Relaxed crystal structures

In7AlSb8 (F-43m), relaxed in HSE06+D3:
{"group": "F-43m", "cell": {"a": 12.785}, "sites": [["In", "4a", 0, 0, 0], ["In", "24g", 0.0009, 0.25, 0.25], ["Al", "4b", 0.5, 0.5, 0.5], ["Sb", "16e", 0.3793, 0.3793, 0.3793], ["Sb", "16e", 0.875, 0.875, 0.875]]}

Ca5Al2Sb6 (Pbam), relaxed in HSE06+D3:
{"group": "Pbam", "cell": {"a": 11.805, "b": 13.744, "c": 4.394}, "sites": [["Ca", "2a", 0, 0, 0], ["Ca", "4g", 0.091, 0.2474, 0], ["Ca", "4g", 0.1737, 0.5146, 0], ["Al", "4h", 0.1689, 0.7129, 0.5], ["Sb", "4g", 0.1626, 0.8232, 0], ["Sb", "4h", 0.026, 0.3999, 0.5], ["Sb", "4h", 0.1555, 0.0933, 0.5]]}

ZnAlSbTe (P3m1), relaxed in HSE06+D3:
{"group": "P3m1", "cell": {"a": 4.289, "c": 21.004}, "sites": [["Zn", "1a", 0, 0, 0], ["Sb", "1a", 0, 0, 0.1236], ["Al", "1b", "1/3", "2/3", 0.1643], ["Sb", "1b", "1/3", "2/3", 0.291], ["Al", "1c", "2/3", "1/3", 0.3319], ["Sb", "1c", "2/3", "1/3", 0.4587], ["Al", "1a", 0, 0, 0.4991], ["Te", "1a", 0, 0, 0.6244], ["Zn", "1b", "1/3", "2/3", 0.6677], ["Te", "1b", "1/3", "2/3", 0.7903], ["Zn", "1c", "2/3", "1/3", 0.8335], ["Te", "1c", "2/3", "1/3", 0.9561]]}

CdAlSbTe (R3m), relaxed in HSE06+D3:
{"group": "R3m", "cell": {"a": 4.387, "c": 21.923}, "sites": [["Cd", "3a", 0, 0, 0], ["Al", "3a", 0, 0, 0.4945], ["Sb", "3a", 0, 0, 0.1252], ["Te", "3a", 0, 0, 0.6139]]}

GaAl4Sb5 (Imm2), relaxed in HSE06+D3:
{"group": "Imm2", "cell": {"a": 4.298, "b": 21.495, "c": 6.078}, "sites": [["Ga", "2a", 0, 0, 0], ["Al", "4d", 0, 0.1997, 0.0005], ["Al", "4d", 0, 0.4002, 0.0002], ["Sb", "2b", 0, 0.5, 0.7486], ["Sb", "4d", 0, 0.0996, 0.7504], ["Sb", "4d", 0, 0.2999, 0.7508]]}
